Relaxed crystal structures

NbTeSe (P3m1), relaxed in vdW-DF3-opt2:
{"group": "P3m1", "cell": {"a": 3.561, "c": 6.496}, "sites": [["Nb", "1a", 0, 0, 0], ["Te", "1b", "1/3", "2/3", 0.2937], ["Se", "1c", "2/3", "1/3", 0.7527]]}

SbTe2 (P-3m1), relaxed in vdW-DF3-opt2:
{"group": "P-3m1", "cell": {"a": 4.407, "c": 5.652}, "sites": [["Sb", "1a", 0, 0, 0], ["Te", "2d", "1/3", "2/3", 0.3129]]}

SbTe2 (P-3m1), relaxed in vdW-DF3-opt2:
{"group": "P-3m1", "cell": {"a": 4.47, "c": 22.187}, "sites": [["Te", "2d", "1/3", "2/3", 0.0382], ["Te", "2c", 0, 0, 0.1285], ["Sb", "2d", "2/3", "1/3", 0.2051], ["Te", "2d", "1/3", "2/3", 0.2874], ["Sb", "2c", 0, 0, 0.3728], ["Te", "2d", "2/3", "1/3", 0.4468]]}

BiTe2 (P-3m1), relaxed in vdW-DF3-opt2:
{"group": "P-3m1", "cell": {"a": 4.58, "c": 22.389}, "sites": [["Te", "2d", "1/3", "2/3", 0.0334], ["Te", "2c", 0, 0, 0.1247], ["Bi", "2d", "2/3", "1/3", 0.2008], ["Te", "2d", "1/3", "2/3", 0.2841], ["Bi", "2c", 0, 0, 0.3725], ["Te", "2d", "2/3", "1/3", 0.4452]]}

NbTeSe (C2/m), relaxed in vdW-DF3-opt2:
{"group": "I2/m", "cell": {"a": 6.179, "b": 3.56, "c": 12.971, "beta": 91.21}, "sites": [["Nb", "4i", 0.5243, 0, 0.2489], ["Te", "4i", 0.1772, 0, 0.3916], ["Se", "4i", 0.836, 0, 0.1205]]}

NbTe2 (C2/m), relaxed in vdW-DF3-opt2:
{"group": "I2/m", "cell": {"a": 6.727, "b": 3.526, "c": 13.274, "beta": 93.86}, "sites": [["Nb", "4i", 0.5643, 0, 0.2556], ["Te", "4i", 0.1953, 0, 0.3586], ["Te", "4i", 0.7995, 0, 0.0921]]}

TaTeSe (C2/m), relaxed in vdW-DF3-opt2:
{"group": "I2/m", "cell": {"a": 6.55, "b": 3.468, "c": 12.61, "beta": 89.41}, "sites": [["Ta", "4i", 0.5613, 0, 0.2551], ["Te", "4i", 0.177, 0, 0.3735], ["Se", "4i", 0.8338, 0, 0.1055]]}

TaMoTe (P4/nmm), relaxed in vdW-DF3-opt2:
{"group": "P4/nmm", "origin": 2, "cell": {"a": 3.37, "c": 10.874}, "sites": [["Mo", "2c", 0.25, 0.25, 0.0702], ["Ta", "2c", 0.25, 0.25, 0.798], ["Te", "2c", 0.25, 0.25, 0.3529]]}

ZrTeI (P3m1), relaxed in vdW-DF3-opt2:
{"group": "P3m1", "cell": {"a": 3.887, "c": 6.96}, "sites": [["Zr", "1a", 0, 0, 0], ["Te", "1b", "1/3", "2/3", 0.258], ["I", "1c", "2/3", "1/3", 0.7205]]}

ZrTeI (Pmmn), relaxed in vdW-DF3-opt2:
{"group": "Pmmn", "origin": 2, "cell": {"a": 5.652, "b": 3.917, "c": 8.343}, "sites": [["Zr", "2b", 0.25, 0.75, 0.0991], ["Te", "2a", 0.25, 0.25, 0.8416], ["I", "2a", 0.25, 0.25, 0.3647]]}
